Relaxed structures from a DFT study of interstitial He at the I2 stacking fault on (0001) in CdS (P63mc)

They can include metastable forms and reference structures, such as a clean host or a free molecule. Learned potentials proposed many of the starting structures, and made any amorphous part.

A guest at one site (Cd96HeS96), relaxed in r2SCAN:
193
Lattice="12.4917 -7.2121 0 0 14.4242 0 -2.082 -1.202 27.0713" pbc="T T T"
S 6.245 -3.605 2.54
S 10.411 -3.606 2.54
S 0.001 0 2.544
S 4.164 0.001 2.544
S 8.327 0 2.544
S 2.083 3.605 2.544
S 6.245 3.605 2.544
S 10.409 3.606 2.54
S 0 7.211 2.54
S 4.164 7.211 2.544
S 8.328 7.211 2.54
S 2.083 10.819 2.54
Cd 10.408 -6.01 3.373
Cd 4.164 -2.404 3.375
Cd 8.328 -2.406 3.373
Cd 2.083 1.202 3.381
Cd 6.245 1.202 3.381
Cd 10.411 1.202 3.372
Cd 0.001 4.808 3.375
Cd 4.164 4.807 3.38
Cd 8.328 4.808 3.375
Cd 2.081 8.415 3.372
Cd 6.247 8.415 3.372
Cd 0 12.018 3.373
S 10.406 -6.009 5.921
S 4.164 -2.406 5.923
S 8.329 -2.409 5.921
S 2.083 1.202 5.929
S 6.245 1.202 5.929
S 10.414 1.203 5.921
S -0.001 4.808 5.923
S 4.164 4.807 5.929
S 8.329 4.808 5.922
S 2.079 8.416 5.921
S 6.249 8.416 5.921
S -0.001 12.016 5.921
Cd -0.003 -0.002 6.742
Cd 8.332 -0.003 6.742
Cd 4.164 7.216 6.741
Cd 6.246 -3.606 6.759
Cd 10.411 -3.607 6.759
Cd 4.165 -0.005 6.767
Cd 2.078 3.608 6.767
Cd 6.25 3.608 6.766
Cd 10.409 3.605 6.759
Cd 0.001 7.211 6.759
Cd 8.327 7.211 6.759
Cd 2.082 10.819 6.759
S 6.247 -3.599 9.308
S 10.416 -3.611 9.308
S -0.035 -0.021 9.294
S 4.164 0.002 9.31
S 8.363 -0.02 9.294
S 2.084 3.605 9.31
S 6.244 3.605 9.31
S 10.404 3.601 9.308
S 0.007 7.209 9.308
S 8.321 7.209 9.308
S 4.164 7.252 9.293
S 2.081 10.825 9.308
Cd 10.395 -6.01 10.148
Cd 4.164 -2.396 10.142
Cd 8.335 -2.418 10.147
Cd 2.028 1.171 10.121
Cd 6.3 1.17 10.12
Cd 10.425 1.202 10.148
Cd 0.007 4.804 10.142
Cd 8.321 4.804 10.142
Cd 4.164 4.871 10.12
Cd 2.074 8.427 10.147
Cd 6.254 8.426 10.147
Cd -0.007 12.006 10.148
He 4.164 2.404 10.997
S 10.409 -6.011 12.695
S 4.164 -2.402 12.693
S 8.328 -2.405 12.695
S 2.083 1.203 12.693
S 6.245 1.203 12.693
S 10.411 1.202 12.695
S 0.002 4.807 12.694
S 4.164 4.807 12.693
S 8.326 4.807 12.693
S 2.082 8.415 12.695
S 6.246 8.415 12.695
S -0.001 12.02 12.695
Cd 8.328 -4.808 13.532
Cd 2.081 -1.196 13.529
Cd 6.247 -1.196 13.528
Cd 10.412 -1.204 13.529
Cd 0.004 2.4 13.529
Cd 8.324 2.4 13.528
Cd 2.088 6.008 13.528
Cd 6.24 6.008 13.528
Cd 10.406 6.008 13.529
Cd 0 9.616 13.532
Cd 4.164 9.62 13.528
Cd 4.164 2.404 13.602
S 8.327 -4.808 16.081
S 2.081 -1.204 16.08
S 6.245 -1.204 16.08
S 10.407 -1.202 16.079
S -0.003 2.404 16.08
S 4.163 2.404 16.127
S 8.328 2.404 16.08
S 2.08 6.011 16.08
S 6.246 6.011 16.08
S 10.41 6.01 16.079
S -0.001 9.616 16.081
S 4.163 9.614 16.079
Cd 6.244 -3.608 16.917
Cd 10.408 -3.605 16.918
Cd 0 0 16.918
Cd 4.163 -0.015 16.93
Cd 8.326 0 16.918
Cd 2.068 3.613 16.93
Cd 6.258 3.614 16.93
Cd 10.41 3.607 16.918
Cd -0.002 7.212 16.917
Cd 4.163 7.211 16.918
Cd 8.329 7.212 16.918
Cd 2.082 10.817 16.918
S 6.245 -3.607 19.466
S 10.408 -3.606 19.467
S -0.001 0 19.467
S 4.163 -0.003 19.476
S 8.327 0 19.467
S 2.078 3.607 19.476
S 6.247 3.607 19.476
S 10.409 3.606 19.467
S -0.002 7.212 19.466
S 4.163 7.212 19.467
S 8.327 7.212 19.467
S 2.081 10.818 19.467
Cd 8.326 -4.808 20.3
Cd 2.078 -1.204 20.304
Cd 6.247 -1.204 20.304
Cd 10.409 -1.202 20.3
Cd -0.004 2.402 20.304
Cd 4.163 2.404 20.3
Cd 8.33 2.403 20.304
Cd 2.08 6.013 20.304
Cd 6.245 6.013 20.304
Cd 10.409 6.01 20.3
Cd -0.001 9.616 20.3
Cd 4.163 9.616 20.3
S 8.327 -4.808 22.849
S 10.41 -1.202 22.849
S 4.163 2.404 22.85
S 10.41 6.01 22.849
S 0 9.616 22.849
S 4.164 9.616 22.849
S 2.081 -1.202 22.852
S 6.246 -1.202 22.852
S -0.001 2.403 22.852
S 8.328 2.403 22.852
S 2.081 6.011 22.852
S 6.246 6.011 22.852
Cd 6.246 -3.607 23.683
Cd 10.409 -3.606 23.683
Cd -0.001 -0.001 23.685
Cd 4.163 0 23.683
Cd 8.328 -0.001 23.684
Cd 2.082 3.606 23.683
Cd 6.245 3.606 23.682
Cd 10.41 3.607 23.683
Cd -0.001 7.212 23.683
Cd 4.163 7.213 23.684
Cd 8.329 7.212 23.683
Cd 2.081 10.818 23.683
S 6.246 -3.606 26.232
S 10.41 -3.607 26.231
S 0 0 26.233
S 4.163 0 26.232
S 8.327 -0.001 26.232
S 2.082 3.606 26.232
S 6.244 3.605 26.231
S 10.41 3.607 26.232
S 0 7.212 26.232
S 4.163 7.212 26.232
S 8.328 7.212 26.232
S 2.082 10.819 26.231
Cd 4.163 -4.808 27.063
Cd 8.328 -4.808 27.063
Cd -2.082 -1.202 27.067
Cd 2.082 -1.202 27.067
Cd 6.245 -1.202 27.066
Cd 0 2.404 27.067
Cd 4.163 2.404 27.067
Cd 8.327 2.404 27.062
Cd -2.082 6.01 27.063
Cd 2.081 6.009 27.066
Cd 6.246 6.01 27.062
Cd 0 9.616 27.063

A guest at one site (Cd96HeS96), relaxed in r2SCAN:
193
Lattice="12.4917 -7.2121 0 0 14.4242 0 -2.082 -1.202 27.0713" pbc="T T T"
S 6.246 -3.606 2.545
S 10.409 -3.603 2.54
S 0 0 2.542
S 4.167 -0.002 2.54
S 8.328 0 2.545
S 2.082 3.61 2.54
S 6.245 3.605 2.544
S 10.406 3.604 2.54
S -0.001 7.212 2.545
S 4.163 7.211 2.544
S 8.324 7.21 2.54
S 2.085 10.816 2.541
Cd 10.405 -6.008 3.365
Cd 4.164 -2.404 3.378
Cd 8.328 -2.404 3.379
Cd 2.086 1.204 3.365
Cd 6.246 1.202 3.378
Cd 10.409 1.202 3.379
Cd 0 4.808 3.378
Cd 4.163 4.808 3.379
Cd 8.327 4.807 3.378
Cd 2.082 8.413 3.378
Cd 6.245 8.414 3.377
Cd -0.001 12.015 3.365
S 10.401 -6.006 5.913
S 4.163 -2.404 5.927
S 8.328 -2.405 5.928
S 2.09 1.206 5.912
S 6.246 1.201 5.927
S 10.409 1.201 5.927
S 0 4.807 5.928
S 4.163 4.807 5.927
S 8.327 4.807 5.926
S 2.081 8.413 5.927
S 6.245 8.413 5.926
S -0.001 12.01 5.912
Cd 0 -0.001 6.709
Cd 6.245 -3.607 6.759
Cd 10.41 -3.608 6.762
Cd 4.163 0 6.761
Cd 8.327 -0.001 6.761
Cd 2.081 3.604 6.762
Cd 6.245 3.605 6.761
Cd 10.409 3.606 6.761
Cd -0.001 7.211 6.761
Cd 4.163 7.211 6.76
Cd 8.328 7.212 6.761
Cd 2.08 10.818 6.759
S -0.001 -0.001 9.246
S 6.245 -3.607 9.308
S 10.409 -3.607 9.311
S 4.163 0 9.311
S 8.326 -0.001 9.31
S 2.081 3.605 9.312
S 6.245 3.605 9.31
S 10.409 3.605 9.31
S -0.002 7.211 9.31
S 4.163 7.211 9.308
S 8.327 7.211 9.31
S 2.082 10.816 9.309
Cd 10.41 -6.011 10.144
Cd 4.164 -2.405 10.14
Cd 8.326 -2.405 10.143
Cd 2.08 1.201 10.145
Cd 6.245 1.201 10.144
Cd 10.408 1.201 10.143
Cd -0.001 4.808 10.144
Cd 4.164 4.808 10.144
Cd 8.326 4.807 10.142
Cd 2.081 8.412 10.142
Cd 6.245 8.414 10.142
Cd 0.001 12.019 10.143
He 0.001 -0.001 11.853
S 10.36 -5.982 12.715
S 4.161 -2.403 12.691
S 8.315 -2.394 12.692
S 2.131 1.23 12.716
S 6.26 1.209 12.693
S 10.407 1.185 12.693
S -0.001 4.804 12.694
S 4.176 4.819 12.693
S 8.331 4.809 12.692
S 2.084 8.398 12.691
S 6.232 8.419 12.691
S -0.001 11.963 12.714
Cd 8.289 -4.786 13.547
Cd 2.081 -1.204 13.532
Cd 6.236 -1.192 13.532
Cd 10.405 -1.215 13.534
Cd 0 2.402 13.534
Cd 4.202 2.426 13.548
Cd 8.341 2.406 13.533
Cd 2.086 5.998 13.533
Cd 6.256 6.02 13.532
Cd 10.409 6.011 13.534
Cd 0 9.573 13.547
Cd 4.151 9.618 13.531
S 8.319 -4.803 16.093
S 2.081 -1.201 16.082
S 6.243 -1.2 16.081
S 10.408 -1.206 16.083
S 0 2.403 16.084
S 4.173 2.41 16.095
S 8.331 2.405 16.082
S 2.083 6.006 16.082
S 6.249 6.012 16.082
S 10.411 6.01 16.083
S 0 9.605 16.093
S 4.16 9.617 16.08
Cd 6.237 -3.601 16.925
Cd 10.409 -3.609 16.921
Cd 0 0 16.923
Cd 4.162 0.003 16.92
Cd 8.327 0 16.918
Cd 2.083 3.604 16.922
Cd 6.255 3.611 16.928
Cd 10.413 3.605 16.921
Cd 0 7.201 16.927
Cd 4.164 7.212 16.917
Cd 8.329 7.214 16.92
Cd 2.079 10.818 16.919
S 6.243 -3.605 19.472
S 10.409 -3.607 19.47
S 0 0 19.471
S 4.163 0 19.469
S 8.328 0 19.467
S 2.082 3.606 19.47
S 6.249 3.607 19.475
S 10.411 3.607 19.469
S 0 7.209 19.474
S 4.164 7.212 19.466
S 8.329 7.212 19.469
S 2.081 10.819 19.468
Cd 8.327 -4.808 20.301
Cd 2.082 -1.202 20.304
Cd 6.246 -1.2 20.302
Cd 10.408 -1.203 20.303
Cd 0 2.404 20.303
Cd 4.165 2.404 20.3
Cd 8.331 2.403 20.304
Cd 2.084 6.009 20.304
Cd 6.246 6.013 20.303
Cd 10.409 6.01 20.304
Cd 0 9.616 20.301
Cd 4.162 9.615 20.302
S 4.164 2.404 22.849
S 8.327 -4.808 22.85
S 2.082 -1.202 22.852
S 6.246 -1.202 22.851
S 10.409 -1.202 22.851
S 0 2.404 22.852
S 8.329 2.403 22.853
S 2.082 6.01 22.852
S 6.245 6.011 22.852
S 10.409 6.01 22.853
S 0 9.615 22.851
S 4.163 9.615 22.85
Cd 6.245 -3.606 23.683
Cd 10.409 -3.606 23.682
Cd 0 0 23.684
Cd 4.164 0 23.684
Cd 8.327 -0.001 23.685
Cd 2.082 3.606 23.683
Cd 6.245 3.606 23.682
Cd 10.41 3.606 23.685
Cd 0 7.211 23.683
Cd 4.164 7.212 23.686
Cd 8.328 7.213 23.685
Cd 2.082 10.817 23.683
S 6.245 -3.606 26.232
S 10.41 -3.606 26.231
S 0 0 26.233
S 4.165 0 26.232
S 8.328 -0.002 26.233
S 2.083 3.606 26.232
S 6.245 3.605 26.231
S 10.41 3.605 26.234
S 0 7.21 26.232
S 4.163 7.212 26.234
S 8.327 7.212 26.233
S 2.083 10.817 26.232
Cd 4.164 -4.808 27.068
Cd 8.327 -4.807 27.063
Cd -2.082 -1.202 27.065
Cd 2.083 -1.203 27.062
Cd 6.246 -1.203 27.068
Cd 0 2.405 27.063
Cd 4.164 2.403 27.067
Cd 8.327 2.403 27.062
Cd -2.082 6.009 27.067
Cd 2.082 6.009 27.067
Cd 6.245 6.009 27.063
Cd 0.001 9.614 27.064

A guest at one site (Cd96HeS96), relaxed in r2SCAN:
193
Lattice="12.4917 -7.2121 0 0 14.4242 0 -2.082 -1.202 27.0713" pbc="T T T"
Cd 10.407 -3.608 0
Cd 4.164 0.002 0
Cd 8.325 0.002 0
Cd 0 7.213 0
Cd 12.488 7.213 0
Cd 2.081 10.816 0
S 6.244 -3.607 2.546
S 10.408 -3.607 2.549
S -0.002 0 2.548
S 4.163 0 2.549
S 8.326 0 2.548
S 2.081 3.607 2.545
S 6.244 3.607 2.545
S 10.408 3.606 2.546
S -0.001 7.212 2.549
S 4.163 7.212 2.545
S 8.326 7.212 2.545
S 2.081 10.818 2.549
Cd 10.407 -6.011 3.382
Cd 4.163 -2.404 3.381
Cd 8.326 -2.404 3.381
Cd 2.08 1.203 3.38
Cd 6.245 1.204 3.381
Cd 10.408 1.203 3.38
Cd -0.001 4.807 3.38
Cd 4.163 4.808 3.38
Cd 8.326 4.808 3.38
Cd 2.082 8.414 3.381
Cd 6.244 8.414 3.38
Cd -0.002 12.02 3.381
S 10.408 -6.01 5.931
S 4.163 -2.404 5.93
S 8.326 -2.404 5.93
S 2.08 1.203 5.929
S 6.245 1.203 5.929
S 10.408 1.202 5.93
S -0.001 4.807 5.929
S 4.163 4.808 5.928
S 8.326 4.807 5.928
S 2.082 8.414 5.93
S 6.244 8.414 5.928
S -0.001 12.02 5.93
Cd 6.245 -3.606 6.764
Cd 10.409 -3.606 6.763
Cd -0.001 0 6.764
Cd 4.163 0.001 6.76
Cd 8.326 0 6.763
Cd 2.081 3.607 6.764
Cd 6.244 3.607 6.764
Cd 10.408 3.607 6.764
Cd -0.001 7.212 6.76
Cd 4.163 7.211 6.764
Cd 8.326 7.212 6.761
Cd 2.081 10.818 6.763
S 6.245 -3.607 9.313
S 10.41 -3.605 9.313
S 0 0 9.313
S 4.163 0.001 9.309
S 8.326 0 9.313
S 2.082 3.607 9.313
S 6.244 3.607 9.313
S 10.408 3.607 9.313
S 0 7.211 9.309
S 4.163 7.211 9.313
S 8.325 7.212 9.309
S 2.081 10.817 9.313
Cd 10.407 -6.011 10.14
Cd 4.163 -2.402 10.14
Cd 8.327 -2.404 10.144
Cd 2.083 1.203 10.145
Cd 6.243 1.203 10.144
Cd 10.411 1.201 10.14
Cd 0.001 4.809 10.145
Cd 8.325 4.809 10.145
Cd 2.081 8.412 10.144
Cd 6.245 8.413 10.145
Cd -0.001 12.02 10.144
Cd 4.163 4.808 10.151
S 10.402 -6.014 12.69
S 4.163 -2.396 12.69
S 8.327 -2.404 12.695
S 2.083 1.204 12.695
S 6.242 1.205 12.695
S 10.416 1.198 12.69
S 0.002 4.809 12.695
S 4.163 4.808 12.699
S 8.323 4.809 12.695
S 2.081 8.411 12.694
S 6.244 8.411 12.695
S -0.001 12.02 12.695
Cd 8.324 -4.808 13.531
Cd 2.079 -1.199 13.531
Cd 6.246 -1.199 13.53
Cd 10.41 -1.205 13.531
Cd -0.007 2.401 13.514
Cd 4.163 2.406 13.543
Cd 8.332 2.401 13.514
Cd 2.082 6.01 13.543
Cd 6.243 6.009 13.544
Cd 10.407 6.008 13.531
Cd 0.002 9.617 13.531
Cd 4.162 9.623 13.514
S 8.318 -4.81 16.08
S 2.079 -1.193 16.08
S 6.246 -1.193 16.08
S 10.415 -1.208 16.08
S -0.032 2.387 16.065
S 4.163 2.414 16.091
S 8.357 2.387 16.065
S 2.089 6.006 16.091
S 6.237 6.006 16.092
S 10.402 6.005 16.08
S 0.007 9.614 16.08
S 4.163 9.652 16.065
Cd 6.249 -3.593 16.924
Cd 10.395 -3.608 16.924
Cd -0.01 -0.01 16.924
Cd 4.163 0.009 16.917
Cd 8.335 -0.01 16.923
Cd 2.031 3.578 16.904
Cd 6.294 3.578 16.905
Cd 10.422 3.604 16.924
Cd 0.006 7.209 16.917
Cd 8.32 7.208 16.917
Cd 4.164 7.27 16.905
Cd 2.076 10.831 16.924
He 4.162 4.809 18.058
S 6.244 -3.596 19.47
S 10.399 -3.61 19.47
S -0.01 -0.005 19.47
S 4.162 0.002 19.467
S 8.334 -0.005 19.47
S 2.048 3.588 19.471
S 6.276 3.588 19.472
S 10.416 3.602 19.47
S 0 7.211 19.467
S 4.163 7.249 19.472
S 8.324 7.211 19.467
S 2.08 10.828 19.47
Cd 8.317 -4.811 20.305
Cd 2.078 -1.193 20.305
Cd 6.246 -1.193 20.306
Cd 10.414 -1.208 20.305
Cd -0.021 2.393 20.319
Cd 4.162 2.412 20.288
Cd 8.346 2.393 20.32
Cd 2.088 6.007 20.288
Cd 6.237 6.006 20.288
Cd 10.401 6.004 20.305
Cd 0.007 9.614 20.305
Cd 4.162 9.639 20.32
S 4.162 2.407 22.841
S 2.083 6.009 22.841
S 6.242 6.009 22.841
S 8.323 -4.809 22.854
S 2.08 -1.198 22.854
S 6.245 -1.199 22.854
S 10.411 -1.204 22.854
S -0.007 2.401 22.864
S 8.332 2.401 22.865
S 10.406 6.008 22.854
S 0.002 9.616 22.854
S 4.162 9.623 22.864
Cd 6.246 -3.601 23.692
Cd 10.403 -3.606 23.691
Cd -0.004 -0.003 23.691
Cd 4.163 0.006 23.684
Cd 8.33 -0.004 23.692
Cd 2.081 3.607 23.68
Cd 6.243 3.607 23.68
Cd 10.413 3.606 23.692
Cd 0.004 7.21 23.684
Cd 4.162 7.211 23.68
Cd 8.321 7.21 23.684
Cd 2.079 10.823 23.692
S 6.245 -3.605 26.239
S 10.407 -3.606 26.239
S -0.002 -0.001 26.239
S 4.162 0.001 26.233
S 8.327 -0.001 26.24
S 2.081 3.607 26.23
S 6.244 3.607 26.231
S 10.409 3.606 26.239
S 0 7.212 26.233
S 4.162 7.212 26.23
S 8.325 7.212 26.234
S 2.08 10.819 26.24
Cd 0 2.405 27.067
Cd 4.162 2.406 27.067
Cd 8.325 2.405 27.067
Cd 2.082 6.01 27.067
Cd 6.243 6.01 27.068
Cd 4.162 9.615 27.067

A guest at one site (Cd96HeS96), relaxed in r2SCAN:
193
Lattice="12.4917 -7.2121 0 0 14.4242 0 -2.082 -1.202 27.0713" pbc="T T T"
Cd 0.001 0 -0.003
S 6.246 -3.607 2.545
S 10.408 -3.606 2.544
S -0.001 0 2.546
S 4.164 -0.001 2.544
S 8.328 -0.001 2.545
S 2.081 3.606 2.544
S 6.246 3.606 2.542
S 10.408 3.605 2.545
S -0.001 7.213 2.545
S 4.163 7.213 2.545
S 8.326 7.211 2.545
S 2.081 10.817 2.544
Cd 10.408 -6.01 3.375
Cd 4.163 -2.406 3.375
Cd 8.327 -2.404 3.38
Cd 2.082 1.202 3.377
Cd 6.246 1.203 3.375
Cd 10.409 1.202 3.38
Cd -0.002 4.808 3.375
Cd 4.165 4.808 3.376
Cd 8.327 4.807 3.38
Cd 2.081 8.414 3.38
Cd 6.245 8.414 3.38
Cd -0.001 12.018 3.375
S 10.406 -6.009 5.923
S 4.163 -2.408 5.924
S 8.327 -2.404 5.928
S 2.081 1.202 5.926
S 6.248 1.204 5.924
S 10.409 1.202 5.928
S -0.004 4.809 5.924
S 4.166 4.809 5.924
S 8.327 4.808 5.928
S 2.081 8.413 5.928
S 6.245 8.414 5.928
S -0.001 12.016 5.923
Cd -0.005 -0.003 6.749
Cd 4.167 -0.003 6.749
Cd 2.081 3.61 6.749
Cd 6.245 -3.607 6.762
Cd 10.409 -3.606 6.762
Cd 8.327 0 6.762
Cd 6.245 3.606 6.762
Cd 10.409 3.605 6.762
Cd -0.001 7.212 6.762
Cd 4.163 7.212 6.762
Cd 8.327 7.212 6.762
Cd 2.081 10.818 6.762
S 6.245 -3.607 9.311
S 10.41 -3.607 9.311
S -0.009 -0.005 9.296
S 4.171 -0.005 9.296
S 8.327 0 9.31
S 2.081 3.615 9.296
S 6.244 3.605 9.311
S 10.409 3.606 9.311
S -0.001 7.212 9.311
S 4.163 7.212 9.311
S 8.327 7.212 9.311
S 2.081 10.818 9.311
Cd 10.41 -6.011 10.143
Cd 4.163 -2.404 10.143
Cd 8.327 -2.404 10.142
Cd 2.081 1.202 10.091
Cd 6.245 1.201 10.143
Cd 10.409 1.202 10.143
Cd 0 4.807 10.143
Cd 4.162 4.807 10.143
Cd 8.327 4.808 10.142
Cd 2.081 8.414 10.142
Cd 6.245 8.414 10.143
Cd -0.001 12.021 10.143
S 2.081 1.202 12.629
S 10.409 -6.012 12.693
S 4.165 -2.404 12.694
S 8.328 -2.405 12.692
S 6.246 1.201 12.694
S 10.409 1.202 12.692
S 0 4.809 12.694
S 4.162 4.809 12.694
S 8.326 4.807 12.692
S 2.081 8.415 12.692
S 6.245 8.414 12.692
S -0.002 12.02 12.694
Cd 8.327 -4.809 13.53
Cd 2.081 -1.202 13.529
Cd 6.248 -1.204 13.53
Cd 10.409 -1.202 13.53
Cd 0 2.404 13.529
Cd 4.163 2.403 13.529
Cd 8.328 2.404 13.53
Cd 2.081 6.012 13.53
Cd 6.245 6.01 13.53
Cd 10.407 6.008 13.53
Cd -0.001 9.616 13.53
Cd 4.163 9.616 13.53
He 2.082 1.202 15.237
S 8.312 -4.803 16.079
S 2.081 -1.26 16.1
S 6.243 -1.202 16.08
S 10.397 -1.192 16.079
S -0.05 2.432 16.1
S 4.213 2.433 16.1
S 8.342 2.41 16.079
S 2.081 6.008 16.08
S 6.258 6.02 16.079
S 10.411 6.011 16.08
S -0.003 9.6 16.079
S 4.166 9.6 16.079
Cd 6.233 -3.605 16.922
Cd 10.371 -3.584 16.935
Cd 0 0 16.919
Cd 4.163 0 16.919
Cd 8.319 0.01 16.921
Cd 2.081 3.605 16.919
Cd 6.284 3.628 16.935
Cd 10.422 3.608 16.922
Cd -0.006 7.2 16.921
Cd 4.168 7.2 16.921
Cd 8.335 7.222 16.921
Cd 2.081 10.774 16.935
S 6.241 -3.605 19.47
S 10.401 -3.602 19.481
S 0.001 0.001 19.468
S 4.161 0.001 19.468
S 8.324 0.003 19.47
S 2.081 3.604 19.468
S 6.253 3.611 19.481
S 10.413 3.607 19.47
S -0.002 7.208 19.47
S 4.164 7.208 19.47
S 8.33 7.215 19.47
S 2.081 10.808 19.481
Cd 8.321 -4.807 20.309
Cd 2.081 -1.206 20.299
Cd 6.243 -1.201 20.303
Cd 10.405 -1.198 20.309
Cd -0.004 2.406 20.299
Cd 4.166 2.405 20.299
Cd 8.333 2.405 20.309
Cd 2.081 6.007 20.303
Cd 6.249 6.015 20.309
Cd 10.411 6.011 20.304
Cd -0.003 9.61 20.309
Cd 4.166 9.61 20.309
S 2.081 -1.203 22.849
S -0.001 2.404 22.849
S 4.164 2.404 22.849
S 8.326 -4.809 22.856
S 6.245 -1.202 22.852
S 10.408 -1.201 22.856
S 8.329 2.404 22.856
S 2.081 6.009 22.852
S 6.246 6.011 22.856
S 10.41 6.01 22.852
S -0.002 9.614 22.856
S 4.164 9.614 22.856
Cd 6.244 -3.605 23.688
Cd 10.41 -3.607 23.685
Cd 0.001 0 23.684
Cd 4.162 0 23.683
Cd 8.326 0 23.688
Cd 2.081 3.604 23.683
Cd 6.245 3.605 23.684
Cd 10.41 3.607 23.689
Cd 0 7.21 23.688
Cd 4.163 7.21 23.688
Cd 8.329 7.212 23.689
Cd 2.081 10.818 23.685
S 6.244 -3.606 26.236
S 10.409 -3.606 26.234
S 0 0 26.233
S 4.163 0 26.232
S 8.326 0 26.236
S 2.081 3.605 26.232
S 6.245 3.606 26.233
S 10.409 3.606 26.237
S 0 7.211 26.236
S 4.163 7.211 26.236
S 8.327 7.211 26.237
S 2.081 10.818 26.234
Cd 8.327 -4.808 27.067
Cd 2.081 -1.202 27.067
Cd 6.244 -1.202 27.068
Cd 10.409 -1.203 27.068
Cd 0 2.404 27.067
Cd 4.163 2.404 27.065
Cd 8.326 2.404 27.068
Cd 2.081 6.009 27.068
Cd 6.245 6.009 27.068
Cd 0 9.615 27.067
Cd 4.163 9.616 27.068
